Relaxed structures from a DFT study of Mo at the coincidence interface of Ru(0001) with Ti(0001)

They can include metastable forms and reference structures, such as a clean host or a free molecule. Learned potentials proposed many of the starting structures, and made any amorphous part.

A periodic cell (MoRu95Ti52), relaxed in r2SCAN with the first 29 atoms held:
148
Lattice="10.8168 0 0 -5.4084 9.3676 0 -5.4084 3.1225 21.8611" pbc="T T T"
Ti -4.581 6.018 18.827
Ti 5.49 3.174 18.908
Ti -2.504 3.744 18.884
Ti 0.239 4.628 18.886
Ti 3.228 5.356 18.884
Ti -1.746 6.794 18.908
Ti 1.175 7.486 18.897
Ti -6.671 8.085 18.908
Ti -3.651 8.953 18.884
Ti -0.779 9.666 18.897
Ti -8.731 10.269 18.897
Ti -5.787 10.888 18.886
Ti -2.787 11.906 18.886
Ru 3.575 4.398 21.034
Ru -4.574 4.484 21.018
Ru -1.848 4.523 21.034
Ru -5.912 6.779 21.018
Ru -3.257 6.791 21.018
Ru -0.455 6.775 21.002
Ru 2.245 6.794 21.012
Ru -4.653 9.132 21.034
Ru -1.913 9.085 21.012
Ru 0.827 9.14 21.046
Ru -7.3 9.213 21.002
Ru -0.58 11.433 21.002
Ru -8.667 11.541 21.012
Ru 0.93 4.431 21.095
Ru -3.303 11.407 21.095
Ru -5.962 11.584 21.095
Ru -0.525 2.112 1.32
Ru 2.183 2.116 1.319
Ru 4.905 2.117 1.341
Ru 7.613 2.126 1.347
Ru 3.546 4.439 1.312
Ru -1.868 4.478 1.309
Ru 0.827 4.458 1.319
Ru 6.255 4.456 1.309
Ru -3.236 6.816 1.309
Ru -0.535 6.818 1.341
Ru 2.178 6.775 1.348
Ru 4.875 6.784 1.309
Ru -4.605 9.138 1.31
Ru 3.524 9.122 1.341
Ru -1.895 9.157 1.348
Ru 0.828 9.142 1.364
Ru 0.828 1.336 3.433
Ru 3.533 1.346 3.431
Ru 6.24 1.345 3.449
Ru 8.951 1.335 3.438
Ru -0.523 3.676 3.432
Ru 2.181 3.676 3.434
Ru 4.889 3.681 3.43
Ru 7.598 3.686 3.433
Ru -1.885 6.021 3.422
Ru 0.827 6.013 3.433
Ru 3.535 6.007 3.436
Ru 6.237 6.019 3.438
Ru 2.184 8.347 3.45
Ru -3.24 8.36 3.425
Ru 4.885 8.355 3.429
Ru -0.533 8.363 3.462
Ru -0.521 2.116 5.591
Ru 2.183 2.115 5.591
Ru 4.877 2.103 5.595
Ru 7.588 2.111 5.594
Ru -1.871 4.449 5.585
Ru 6.233 4.449 5.571
Ru 0.83 4.457 5.59
Ru 3.525 4.457 5.587
Ru -3.212 6.8 5.572
Ru -0.509 6.792 5.592
Ru 2.178 6.805 5.599
Ru 4.884 6.809 5.572
Ru -4.573 9.149 5.583
Ru -1.873 9.144 5.594
Ru 0.835 9.143 5.595
Ru 3.532 9.153 5.59
Ru 0.834 1.332 7.705
Ru 3.529 1.324 7.716
Ru -1.887 1.352 7.715
Ru 6.227 1.351 7.717
Ru -3.245 3.673 7.685
Ru -0.523 3.679 7.705
Ru 2.182 3.679 7.707
Ru 4.864 3.665 7.679
Ru -4.574 6.019 7.663
Ru -1.867 5.997 7.678
Ru 0.865 6.013 7.717
Ru 3.541 6.038 7.688
Ru -3.227 8.338 7.684
Ru -5.927 8.387 7.677
Ru 2.208 8.367 7.716
Mo -0.516 8.346 7.753
Ru 6.139 4.486 9.791
Ru -3.192 6.705 9.796
Ru 4.961 6.874 9.789
Ru -0.49 2.125 9.863
Ru 2.162 2.137 9.872
Ru 4.831 2.115 9.882
Ru 7.526 2.139 9.891
Ru -1.903 4.389 9.857
Ru 0.826 4.42 9.876
Ru 3.494 4.513 9.851
Ru -0.498 6.712 9.888
Ru 2.231 6.852 9.901
Ru -1.859 9.079 9.903
Ru 0.845 9.147 9.856
Ru -4.508 9.152 9.856
Ru 3.578 9.198 9.883
Ti -2.01 2.121 11.978
Ti 3.832 3.553 12.007
Ti -3.995 4.284 12.005
Ti -1.234 5.155 12.011
Ti 1.587 5.736 11.988
Ti 4.444 6.377 11.999
Ti -3.383 7.374 12.014
Ti -0.426 8.026 11.963
Ti 2.441 8.621 12.002
Ti -5.51 9.329 12.004
Ti -2.502 10.182 11.989
Ti 0.473 10.804 12.017
Ti 0.838 2.887 12.064
Ti 2.515 2.436 14.33
Ti 5.413 3.153 14.292
Ti -2.466 3.821 14.304
Ti 0.389 4.581 14.331
Ti 3.278 5.283 14.305
Ti -4.584 6.014 14.263
Ti -1.676 6.749 14.283
Ti 1.23 7.454 14.282
Ti -6.655 8.16 14.286
Ti -3.741 8.953 14.309
Ti -0.843 9.624 14.285
Ti 2.091 10.342 14.289
Ti -5.824 11.034 14.325
Ti 0.827 2.893 16.63
Ti 3.788 3.634 16.587
Ti -4.135 4.328 16.565
Ti -1.291 5.094 16.584
Ti 1.65 5.768 16.604
Ti -6.262 6.475 16.563
Ti -3.338 7.247 16.56
Ti -0.432 7.94 16.608
Ti 2.494 8.647 16.608
Ti -5.426 9.332 16.584
Ti -2.502 10.119 16.608
Ti 0.418 10.828 16.609
Ti -7.475 11.539 16.605

A periodic cell (MoRu95Ti52), relaxed in r2SCAN with the first 29 atoms held:
148
Lattice="10.8168 0 0 -5.4084 9.3676 0 -5.4084 3.1225 21.8611" pbc="T T T"
Ti -4.581 6.018 18.827
Ti 5.49 3.174 18.908
Ti -2.504 3.744 18.884
Ti 0.239 4.628 18.886
Ti 3.228 5.356 18.884
Ti -1.746 6.794 18.908
Ti 1.175 7.486 18.897
Ti -6.671 8.085 18.908
Ti -3.651 8.953 18.884
Ti -0.779 9.666 18.897
Ti -8.731 10.269 18.897
Ti -5.787 10.888 18.886
Ti -2.787 11.906 18.886
Ru 3.575 4.398 21.034
Ru -4.574 4.484 21.018
Ru -1.848 4.523 21.034
Ru -5.912 6.779 21.018
Ru -3.257 6.791 21.018
Ru -0.455 6.775 21.002
Ru 2.245 6.794 21.012
Ru -4.653 9.132 21.034
Ru -1.913 9.085 21.012
Ru 0.827 9.14 21.046
Ru -7.3 9.213 21.002
Ru -0.58 11.433 21.002
Ru -8.667 11.541 21.012
Ru 0.93 4.431 21.095
Ru -3.303 11.407 21.095
Ru -5.962 11.584 21.095
Ru -0.525 2.112 1.321
Ru 2.184 2.115 1.319
Ru 4.906 2.118 1.339
Ru 7.614 2.124 1.348
Ru 3.546 4.439 1.311
Ru -1.868 4.478 1.312
Ru 0.827 4.46 1.319
Ru 6.254 4.457 1.306
Ru -3.236 6.816 1.309
Ru -0.536 6.817 1.341
Ru 2.177 6.773 1.346
Ru 4.875 6.783 1.307
Ru -4.604 9.138 1.313
Ru 3.525 9.123 1.343
Ru -1.895 9.156 1.349
Ru 0.828 9.143 1.363
Ru 0.829 1.331 3.428
Ru 3.53 1.344 3.438
Ru 6.243 1.339 3.449
Ru 8.95 1.335 3.448
Ru -0.526 3.68 3.425
Ru 2.183 3.677 3.433
Ru 4.889 3.682 3.427
Ru 7.602 3.688 3.428
Ru -1.88 6.021 3.43
Ru 0.823 6.013 3.438
Ru 3.535 6.007 3.433
Ru 6.238 6.019 3.437
Ru -3.239 8.365 3.435
Ru 2.179 8.353 3.448
Ru 4.89 8.357 3.423
Ru -0.533 8.362 3.456
Ru -0.515 2.12 5.59
Ru 2.182 2.115 5.589
Ru 4.879 2.109 5.589
Ru 7.586 2.115 5.6
Ru -1.869 4.446 5.59
Ru 0.831 4.458 5.588
Ru 3.526 4.458 5.585
Ru 6.234 4.452 5.569
Ru -3.216 6.799 5.572
Ru -0.509 6.797 5.592
Ru 2.183 6.805 5.593
Ru 4.884 6.809 5.567
Ru -1.868 9.143 5.597
Ru 0.835 9.145 5.591
Ru 3.533 9.15 5.594
Ru -4.576 9.151 5.589
Ru 0.845 1.328 7.709
Ru 3.528 1.317 7.715
Ru 6.213 1.331 7.72
Mo -1.884 1.359 7.748
Ru -3.246 3.693 7.688
Ru -0.522 3.692 7.706
Ru 2.184 3.682 7.703
Ru 4.867 3.669 7.676
Ru -4.578 6.021 7.662
Ru -1.853 6.004 7.678
Ru 0.857 6.024 7.712
Ru 3.544 6.039 7.682
Ru -3.215 8.348 7.687
Ru -0.511 8.348 7.718
Ru -5.917 8.379 7.681
Ru 2.183 8.37 7.716
Ru 6.134 4.488 9.796
Ru -3.194 6.701 9.79
Ru 4.962 6.874 9.794
Ru 0.836 9.145 9.845
Ru -0.481 2.131 9.9
Ru 2.172 2.142 9.866
Ru 4.817 2.128 9.877
Ru 7.501 2.147 9.9
Ru -1.904 4.389 9.861
Ru 0.831 4.437 9.868
Ru 3.496 4.516 9.851
Ru -0.489 6.742 9.87
Ru 2.239 6.849 9.89
Ru -1.86 9.069 9.886
Ru -4.513 9.152 9.865
Ru 3.566 9.194 9.894
Ti -2.009 2.098 11.977
Ti 3.831 3.56 12.008
Ti -4 4.287 12.01
Ti -1.246 5.162 12.005
Ti 1.575 5.74 11.979
Ti 4.445 6.379 11.999
Ti -3.377 7.388 12.002
Ti -0.434 8.012 11.99
Ti 2.433 8.608 12.002
Ti -5.493 9.338 12.027
Ti -2.492 10.192 11.981
Ti 0.469 10.79 12.002
Ti 0.823 2.9 12.054
Ti 2.503 2.434 14.323
Ti 5.413 3.143 14.288
Ti -2.464 3.819 14.306
Ti 0.388 4.581 14.327
Ti 3.277 5.287 14.303
Ti -4.585 6.022 14.259
Ti -1.686 6.74 14.283
Ti 1.23 7.449 14.285
Ti -6.661 8.161 14.287
Ti -3.731 8.944 14.311
Ti -0.842 9.63 14.283
Ti 2.087 10.338 14.285
Ti -5.82 11.044 14.334
Ti 0.829 2.897 16.631
Ti 3.786 3.631 16.583
Ti -4.137 4.329 16.561
Ti -1.289 5.092 16.582
Ti 1.65 5.767 16.605
Ti -6.263 6.476 16.562
Ti -3.339 7.244 16.563
Ti -0.434 7.941 16.609
Ti 2.495 8.648 16.608
Ti -5.425 9.329 16.585
Ti -2.504 10.122 16.606
Ti 0.421 10.828 16.609
Ti -7.478 11.537 16.605

A periodic cell (MoRu95Ti52), relaxed in r2SCAN with the first 29 atoms held:
148
Lattice="10.8168 0 0 -5.4084 9.3676 0 -5.4084 3.1225 21.8611" pbc="T T T"
Ti -4.581 6.018 18.827
Ti 5.49 3.174 18.908
Ti -2.504 3.744 18.884
Ti 0.239 4.628 18.886
Ti 3.228 5.356 18.884
Ti -1.746 6.794 18.908
Ti 1.175 7.486 18.897
Ti -6.671 8.085 18.908
Ti -3.651 8.953 18.884
Ti -0.779 9.666 18.897
Ti -8.731 10.269 18.897
Ti -5.787 10.888 18.886
Ti -2.787 11.906 18.886
Ru 3.575 4.398 21.034
Ru -4.574 4.484 21.018
Ru -1.848 4.523 21.034
Ru -5.912 6.779 21.018
Ru -3.257 6.791 21.018
Ru -0.455 6.775 21.002
Ru 2.245 6.794 21.012
Ru -4.653 9.132 21.034
Ru -1.913 9.085 21.012
Ru 0.827 9.14 21.046
Ru -7.3 9.213 21.002
Ru -0.58 11.433 21.002
Ru -8.667 11.541 21.012
Ru 0.93 4.431 21.095
Ru -3.303 11.407 21.095
Ru -5.962 11.584 21.095
Ru -0.526 2.115 1.321
Ru 2.181 2.117 1.321
Ru 4.904 2.119 1.342
Ru 7.61 2.127 1.349
Ru 3.543 4.441 1.31
Ru -1.87 4.48 1.31
Ru 0.826 4.461 1.319
Ru 6.254 4.457 1.311
Ru -3.238 6.817 1.31
Ru -0.537 6.82 1.339
Ru 2.176 6.776 1.347
Ru 4.872 6.787 1.307
Ru -4.605 9.14 1.312
Ru 3.522 9.122 1.34
Ru -1.897 9.158 1.348
Ru 0.826 9.143 1.362
Ru 0.825 1.339 3.435
Ru 3.526 1.346 3.44
Ru 8.951 1.339 3.434
Ru -0.526 3.675 3.424
Ru 2.178 3.679 3.434
Ru 4.884 3.68 3.423
Ru 7.595 3.687 3.443
Ru -1.889 6.026 3.421
Ru 0.821 6.015 3.437
Ru 3.53 6.01 3.433
Ru 6.237 6.026 3.429
Ru -3.242 8.368 3.436
Ru 4.883 8.359 3.429
Ru 6.236 1.347 3.452
Ru -0.537 8.366 3.455
Ru 2.181 8.353 3.454
Ru -0.531 2.124 5.595
Ru 2.178 2.121 5.592
Ru 4.875 2.115 5.595
Ru 7.582 2.113 5.599
Ru -1.871 4.458 5.583
Ru 0.825 4.461 5.588
Ru 3.522 4.461 5.586
Ru 6.223 4.455 5.576
Ru -3.222 6.798 5.571
Ru -0.516 6.8 5.588
Ru 2.176 6.808 5.596
Ru 4.878 6.813 5.567
Ru -1.872 9.146 5.599
Ru 0.827 9.146 5.586
Ru -4.578 9.155 5.587
Ru 3.528 9.158 5.589
Ru 0.822 1.343 7.706
Ru 3.522 1.323 7.718
Ru 6.205 1.333 7.723
Ru -1.883 1.352 7.72
Mo -3.249 3.688 7.718
Ru -0.522 3.68 7.706
Ru 2.175 3.687 7.707
Ru 4.847 3.666 7.688
Ru -4.586 6.038 7.666
Ru -1.864 6.025 7.678
Ru 0.844 6.028 7.713
Ru 3.538 6.041 7.683
Ru -3.222 8.35 7.684
Ru -5.935 8.395 7.672
Ru -0.516 8.351 7.715
Ru 2.186 8.382 7.716
Ru 6.096 4.514 9.824
Ru -3.213 6.708 9.787
Ru 4.94 6.896 9.792
Ru 0.826 9.139 9.845
Ru -0.508 2.136 9.884
Ru 2.154 2.145 9.868
Ru 4.823 2.123 9.886
Ru 7.508 2.141 9.905
Ru -1.928 4.403 9.871
Ru 0.814 4.439 9.865
Ru 3.469 4.524 9.861
Ru -0.501 6.747 9.882
Ru 2.229 6.851 9.883
Ru -1.865 9.072 9.884
Ru -4.512 9.16 9.851
Ru 3.561 9.203 9.876
Ti -1.976 2.103 11.998
Ti 3.865 3.545 12.006
Ti -3.944 4.223 11.993
Ti -1.204 5.141 12.005
Ti 1.593 5.73 11.985
Ti 4.472 6.354 11.996
Ti -3.347 7.371 12.004
Ti -0.413 7.999 11.998
Ti 2.454 8.597 11.99
Ti -5.49 9.315 12.003
Ti -2.475 10.182 11.981
Ti 0.487 10.771 12.006
Ti 0.866 2.883 12.062
Ti 2.534 2.424 14.329
Ti 5.434 3.132 14.291
Ti -2.442 3.818 14.308
Ti 0.402 4.568 14.328
Ti 3.29 5.272 14.305
Ti -4.571 5.996 14.261
Ti -1.665 6.725 14.284
Ti 1.251 7.444 14.284
Ti -6.64 8.148 14.281
Ti -3.721 8.937 14.303
Ti -0.827 9.615 14.288
Ti 2.106 10.324 14.282
Ti -5.795 11.023 14.332
Ti 0.838 2.891 16.631
Ti 3.797 3.626 16.585
Ti -4.127 4.325 16.56
Ti -1.28 5.086 16.589
Ti 1.657 5.762 16.605
Ti -6.255 6.47 16.56
Ti -3.334 7.237 16.558
Ti -0.425 7.935 16.61
Ti 2.504 8.642 16.607
Ti -5.417 9.322 16.583
Ti -2.497 10.112 16.606
Ti 0.428 10.821 16.608
Ti -7.469 11.531 16.605

A periodic cell (MoRu95Ti52), relaxed in r2SCAN with the first 29 atoms held:
148
Lattice="10.8168 0 0 -5.4084 9.3676 0 -5.4084 3.1225 21.8611" pbc="T T T"
Ti -4.581 6.018 18.827
Ti 5.49 3.174 18.908
Ti -2.504 3.744 18.884
Ti 0.239 4.628 18.886
Ti 3.228 5.356 18.884
Ti -1.746 6.794 18.908
Ti 1.175 7.486 18.897
Ti -6.671 8.085 18.908
Ti -3.651 8.953 18.884
Ti -0.779 9.666 18.897
Ti -8.731 10.269 18.897
Ti -5.787 10.888 18.886
Ti -2.787 11.906 18.886
Ru 3.575 4.398 21.034
Ru -4.574 4.484 21.018
Ru -1.848 4.523 21.034
Ru -5.912 6.779 21.018
Ru -3.257 6.791 21.018
Ru -0.455 6.775 21.002
Ru 2.245 6.794 21.012
Ru -4.653 9.132 21.034
Ru -1.913 9.085 21.012
Ru 0.827 9.14 21.046
Ru -7.3 9.213 21.002
Ru -0.58 11.433 21.002
Ru -8.667 11.541 21.012
Ru 0.93 4.431 21.095
Ru -3.303 11.407 21.095
Ru -5.962 11.584 21.095
Ru -0.524 2.114 1.321
Ru 2.185 2.118 1.319
Ru 4.907 2.119 1.341
Ru 7.613 2.127 1.347
Ru 3.547 4.439 1.309
Ru -1.867 4.48 1.311
Ru 0.827 4.46 1.321
Ru 6.256 4.456 1.306
Ru -3.236 6.817 1.31
Ru -0.535 6.818 1.342
Ru 2.178 6.776 1.349
Ru 4.876 6.787 1.311
Ru -4.603 9.139 1.313
Ru 3.525 9.123 1.341
Ru -1.893 9.158 1.346
Ru 0.828 9.143 1.362
Ru 0.827 1.342 3.427
Ru 3.533 1.347 3.437
Ru 8.956 1.34 3.433
Ru -0.521 3.68 3.435
Ru 2.183 3.679 3.434
Ru 4.891 3.683 3.427
Ru 7.601 3.687 3.434
Ru -1.879 6.023 3.43
Ru 0.825 6.014 3.44
Ru 3.532 6.012 3.425
Ru 6.243 6.023 3.43
Ru 2.184 8.349 3.449
Ru -3.236 8.363 3.429
Ru 4.887 8.359 3.438
Ru 6.245 1.346 3.454
Ru -0.532 8.365 3.455
Ru -0.518 2.118 5.593
Ru 2.186 2.121 5.59
Ru 4.881 2.113 5.591
Ru 7.591 2.115 5.595
Ru -1.867 4.454 5.587
Ru 0.835 4.461 5.592
Ru 3.529 4.465 5.583
Ru 6.236 4.457 5.566
Ru -3.215 6.806 5.572
Ru -0.506 6.801 5.592
Ru 2.191 6.811 5.601
Ru 4.888 6.808 5.575
Ru -1.866 9.145 5.594
Ru 0.834 9.146 5.587
Ru -4.565 9.156 5.587
Ru 3.534 9.159 5.596
Ru 3.531 1.32 7.712
Ru 6.228 1.342 7.715
Ru -1.885 1.376 7.717
Ru 0.837 1.357 7.708
Ru -3.244 3.682 7.683
Ru -0.519 3.681 7.707
Ru 2.192 3.689 7.704
Ru 4.87 3.678 7.673
Ru -4.561 6.019 7.667
Ru -1.851 6.012 7.677
Ru 0.862 6.029 7.715
Ru 3.542 6.04 7.689
Ru -3.2 8.344 7.694
Mo -5.927 8.393 7.712
Ru -0.51 8.353 7.716
Ru 2.184 8.375 7.722
Ru -1.897 4.401 9.847
Ru 6.146 4.491 9.786
Ru -3.185 6.71 9.8
Ru 4.976 6.9 9.828
Ru 0.836 9.152 9.846
Ru -0.485 2.127 9.883
Ru 4.829 2.133 9.873
Ru 2.18 2.156 9.862
Ru 7.517 2.155 9.886
Ru 0.831 4.433 9.868
Ru 3.504 4.524 9.86
Ru -0.482 6.745 9.871
Ru 2.247 6.86 9.896
Ru -1.845 9.08 9.89
Ru -4.466 9.183 9.878
Ru 3.558 9.207 9.891
Ti -2.024 2.113 11.983
Ti 3.815 3.547 12.009
Ti -4.009 4.269 12.002
Ti -1.254 5.154 12.003
Ti 1.566 5.728 11.979
Ti 4.429 6.356 12.01
Ti -3.396 7.366 12.017
Ti -0.444 7.996 11.991
Ti 2.417 8.599 12.011
Ti -5.55 9.282 11.992
Ti -2.503 10.185 11.985
Ti 0.468 10.78 11.992
Ti 0.816 2.865 12.058
Ti 2.501 2.426 14.329
Ti 5.405 3.132 14.283
Ti -2.475 3.812 14.304
Ti 0.376 4.565 14.325
Ti 3.263 5.269 14.312
Ti -4.601 6.003 14.262
Ti -1.692 6.73 14.288
Ti 1.218 7.433 14.286
Ti -6.668 8.145 14.287
Ti -3.751 8.945 14.302
Ti -0.849 9.616 14.282
Ti 2.076 10.329 14.283
Ti -5.833 11.02 14.327
Ti 0.824 2.89 16.629
Ti 3.786 3.624 16.587
Ti -4.142 4.323 16.56
Ti -1.293 5.087 16.583
Ti 1.642 5.759 16.605
Ti -6.269 6.47 16.567
Ti -3.346 7.242 16.56
Ti -0.437 7.938 16.61
Ti 2.49 8.642 16.61
Ti -5.428 9.325 16.583
Ti -2.508 10.112 16.605
Ti 0.414 10.824 16.608
Ti -7.481 11.531 16.604

A periodic cell (MoRu95Ti52), relaxed in r2SCAN with the first 29 atoms held:
148
Lattice="10.8168 0 0 -5.4084 9.3676 0 -5.4084 3.1225 21.8611" pbc="T T T"
Ti -4.581 6.018 18.827
Ti 5.49 3.174 18.908
Ti -2.504 3.744 18.884
Ti 0.239 4.628 18.886
Ti 3.228 5.356 18.884
Ti -1.746 6.794 18.908
Ti 1.175 7.486 18.897
Ti -6.671 8.085 18.908
Ti -3.651 8.953 18.884
Ti -0.779 9.666 18.897
Ti -8.731 10.269 18.897
Ti -5.787 10.888 18.886
Ti -2.787 11.906 18.886
Ru 3.575 4.398 21.034
Ru -4.574 4.484 21.018
Ru -1.848 4.523 21.034
Ru -5.912 6.779 21.018
Ru -3.257 6.791 21.018
Ru -0.455 6.775 21.002
Ru 2.245 6.794 21.012
Ru -4.653 9.132 21.034
Ru -1.913 9.085 21.012
Ru 0.827 9.14 21.046
Ru -7.3 9.213 21.002
Ru -0.58 11.433 21.002
Ru -8.667 11.541 21.012
Ru 0.93 4.431 21.095
Ru -3.303 11.407 21.095
Ru -5.962 11.584 21.095
Ru -0.524 2.111 1.32
Ru 2.181 2.114 1.322
Ru 4.906 2.117 1.339
Ru 7.611 2.124 1.347
Ru 3.547 4.439 1.309
Ru -1.869 4.479 1.309
Ru 0.826 4.458 1.322
Ru 6.254 4.455 1.307
Ru -3.237 6.815 1.307
Ru -0.537 6.816 1.341
Ru 2.177 6.774 1.348
Ru 4.874 6.782 1.306
Ru -4.603 9.139 1.312
Ru 3.523 9.122 1.342
Ru -1.896 9.155 1.348
Ru 0.828 9.141 1.364
Ru 0.827 1.334 3.444
Ru 3.529 1.338 3.433
Ru 8.95 1.329 3.433
Ru -0.521 3.679 3.427
Ru 2.177 3.678 3.427
Ru 4.889 3.681 3.427
Ru 7.597 3.685 3.432
Ru -1.882 6.019 3.428
Ru 0.822 6.011 3.44
Ru 3.533 6.006 3.433
Ru 6.237 6.018 3.435
Ru -3.236 8.366 3.428
Ru 4.882 8.357 3.422
Ru 6.243 1.341 3.455
Ru -0.534 8.362 3.456
Ru 2.183 8.35 3.456
Ru -0.526 2.12 5.59
Ru 2.185 2.117 5.59
Ru 4.877 2.107 5.588
Ru 7.587 2.11 5.593
Ru -1.87 4.449 5.585
Ru 6.232 4.45 5.567
Ru 0.831 4.452 5.593
Ru 3.525 4.457 5.583
Ru -3.216 6.799 5.568
Ru -0.511 6.795 5.592
Ru 2.181 6.804 5.597
Ru 4.882 6.808 5.566
Ru -4.574 9.145 5.593
Ru -1.872 9.141 5.598
Ru 0.829 9.141 5.59
Ru 3.537 9.155 5.594
Ru -1.898 1.345 7.718
Mo 0.829 1.333 7.74
Ru 3.539 1.308 7.716
Ru 6.221 1.338 7.717
Ru -3.244 3.672 7.681
Ru -0.525 3.689 7.707
Ru 2.183 3.692 7.71
Ru 4.863 3.666 7.673
Ru -4.577 6.02 7.658
Ru -1.856 6.005 7.678
Ru 0.853 6.018 7.715
Ru 3.543 6.035 7.683
Ru -3.204 8.337 7.691
Ru -0.515 8.343 7.719
Ru -5.938 8.376 7.677
Ru 2.194 8.375 7.718
Ru 6.144 4.482 9.781
Ru -3.198 6.695 9.796
Ru 4.966 6.867 9.787
Ru 0.832 9.14 9.84
Ru -0.515 2.123 9.892
Ru 4.825 2.125 9.876
Ru 7.522 2.142 9.887
Ru 2.192 2.155 9.89
Ru -1.909 4.394 9.852
Ru 0.822 4.421 9.882
Ru 3.498 4.514 9.853
Ru -0.489 6.74 9.874
Ru 2.239 6.848 9.887
Ru -4.504 9.131 9.886
Ru -1.86 9.078 9.89
Ru 3.583 9.192 9.882
Ti -2.009 2.139 11.988
Ti 3.835 3.561 12.012
Ti -4.002 4.291 12.003
Ti -1.252 5.168 12.004
Ti 1.575 5.742 11.976
Ti 4.44 6.394 11.997
Ti -3.371 7.389 12.01
Ti -0.43 8.009 11.988
Ti 2.43 8.626 11.99
Ti -5.507 9.347 12.03
Ti -2.488 10.183 12.006
Ti 0.479 10.795 11.991
Ti 0.843 2.882 12.066
Ti 2.513 2.441 14.333
Ti 5.415 3.146 14.284
Ti -2.468 3.829 14.308
Ti 0.386 4.585 14.326
Ti 3.277 5.285 14.302
Ti -4.585 6.02 14.258
Ti -1.682 6.749 14.283
Ti 1.235 7.453 14.281
Ti -6.663 8.165 14.285
Ti -3.738 8.949 14.314
Ti -0.831 9.629 14.286
Ti 2.091 10.343 14.281
Ti -5.822 11.045 14.336
Ti 0.828 2.9 16.63
Ti 3.791 3.634 16.586
Ti -4.139 4.332 16.562
Ti -1.287 5.094 16.582
Ti 1.65 5.769 16.602
Ti -6.263 6.479 16.561
Ti -3.34 7.244 16.562
Ti -0.432 7.942 16.61
Ti 2.494 8.65 16.607
Ti -5.426 9.333 16.586
Ti -2.501 10.121 16.608
Ti 0.421 10.832 16.608
Ti -7.478 11.538 16.607

A periodic cell (MoRu95Ti52), relaxed in r2SCAN with the first 29 atoms held:
148
Lattice="10.8168 0 0 -5.4084 9.3676 0 -5.4084 3.1225 21.8611" pbc="T T T"
Ti -4.581 6.018 18.827
Ti 5.49 3.174 18.908
Ti -2.504 3.744 18.884
Ti 0.239 4.628 18.886
Ti 3.228 5.356 18.884
Ti -1.746 6.794 18.908
Ti 1.175 7.486 18.897
Ti -6.671 8.085 18.908
Ti -3.651 8.953 18.884
Ti -0.779 9.666 18.897
Ti -8.731 10.269 18.897
Ti -5.787 10.888 18.886
Ti -2.787 11.906 18.886
Ru 3.575 4.398 21.034
Ru -4.574 4.484 21.018
Ru -1.848 4.523 21.034
Ru -5.912 6.779 21.018
Ru -3.257 6.791 21.018
Ru -0.455 6.775 21.002
Ru 2.245 6.794 21.012
Ru -4.653 9.132 21.034
Ru -1.913 9.085 21.012
Ru 0.827 9.14 21.046
Ru -7.3 9.213 21.002
Ru -0.58 11.433 21.002
Ru -8.667 11.541 21.012
Ru 0.93 4.431 21.095
Ru -3.303 11.407 21.095
Ru -5.962 11.584 21.095
Ru -0.524 2.112 1.321
Ru 2.183 2.115 1.321
Ru 4.906 2.116 1.339
Ru 7.613 2.123 1.347
Ru 3.546 4.439 1.312
Ru -1.867 4.478 1.312
Ru 0.827 4.458 1.321
Ru 6.255 4.455 1.309
Ru -3.236 6.815 1.31
Ru -0.535 6.816 1.339
Ru 2.176 6.774 1.347
Ru 4.875 6.784 1.31
Ru -4.604 9.138 1.313
Ru 3.523 9.122 1.34
Ru -1.894 9.157 1.347
Ru 0.828 9.141 1.363
Ru 0.828 1.335 3.436
Ru 3.529 1.343 3.438
Ru 8.951 1.334 3.439
Ru -0.522 3.676 3.436
Ru 2.181 3.674 3.436
Ru 4.884 3.681 3.422
Ru 7.604 3.685 3.429
Ru -1.879 6.014 3.422
Ru 0.823 6.01 3.438
Ru 3.534 6.001 3.428
Ru 6.237 6.018 3.443
Ru -3.243 8.367 3.428
Ru 4.89 8.358 3.422
Ru 6.243 1.341 3.455
Ru -0.532 8.362 3.455
Ru 2.183 8.351 3.455
Ru -0.522 2.116 5.594
Ru 2.183 2.114 5.594
Ru 4.877 2.107 5.588
Ru 7.588 2.11 5.595
Ru 6.234 4.446 5.568
Ru -1.872 4.451 5.589
Ru 0.832 4.457 5.593
Ru 3.53 4.458 5.588
Ru -3.213 6.8 5.569
Ru -0.509 6.794 5.588
Ru 2.182 6.803 5.595
Ru 4.881 6.809 5.57
Ru -4.573 9.143 5.589
Ru -1.869 9.14 5.595
Ru 0.83 9.14 5.59
Ru 3.533 9.152 5.588
Ru 0.833 1.329 7.708
Ru 3.529 1.312 7.714
Ru 6.222 1.339 7.717
Ru -1.888 1.351 7.714
Ru -3.236 3.668 7.686
Ru -0.526 3.678 7.707
Ru 2.187 3.681 7.707
Ru 4.857 3.656 7.683
Mo -4.576 6.017 7.689
Ru -1.841 6.002 7.684
Ru 0.854 6.023 7.713
Ru 3.534 6.03 7.686
Ru -0.516 8.342 7.717
Ru -5.932 8.396 7.684
Ru -3.213 8.355 7.687
Ru 2.196 8.373 7.717
Ru 6.139 4.479 9.808
Ru -3.19 6.699 9.811
Ru 4.96 6.875 9.808
Ru 0.832 9.141 9.834
Ru -0.492 2.124 9.868
Ru 2.162 2.135 9.867
Ru 4.82 2.11 9.878
Ru 7.523 2.134 9.892
Ru -1.904 4.394 9.861
Ru 0.826 4.428 9.868
Ru 3.498 4.515 9.862
Ru -0.479 6.743 9.877
Ru 2.236 6.85 9.893
Ru -4.506 9.144 9.864
Ru -1.854 9.072 9.893
Ru 3.567 9.202 9.879
Ti -2.009 2.126 11.981
Ti 3.831 3.561 12.013
Ti -3.993 4.295 12.013
Ti -1.246 5.167 12.01
Ti 1.576 5.745 11.979
Ti 4.444 6.381 12.008
Ti -3.381 7.394 12.011
Ti -0.433 8.013 11.989
Ti 2.435 8.622 11.989
Ti -5.506 9.34 12.012
Ti -2.491 10.196 11.982
Ti 0.478 10.8 11.992
Ti 0.831 2.901 12.06
Ti 2.509 2.437 14.329
Ti 5.415 3.148 14.287
Ti -2.464 3.822 14.31
Ti 0.387 4.588 14.329
Ti 3.274 5.288 14.308
Ti -4.583 6.021 14.265
Ti -1.686 6.747 14.284
Ti 1.234 7.454 14.281
Ti -6.659 8.164 14.284
Ti -3.736 8.953 14.311
Ti -0.841 9.635 14.283
Ti 2.089 10.342 14.282
Ti -5.822 11.042 14.329
Ti 0.828 2.898 16.629
Ti 3.789 3.633 16.584
Ti -4.137 4.331 16.564
Ti -1.289 5.095 16.583
Ti 1.649 5.77 16.604
Ti -6.263 6.478 16.564
Ti -3.34 7.248 16.564
Ti -0.433 7.944 16.607
Ti 2.494 8.649 16.606
Ti -5.425 9.333 16.583
Ti -2.502 10.121 16.606
Ti 0.421 10.831 16.607
Ti -7.477 11.538 16.605
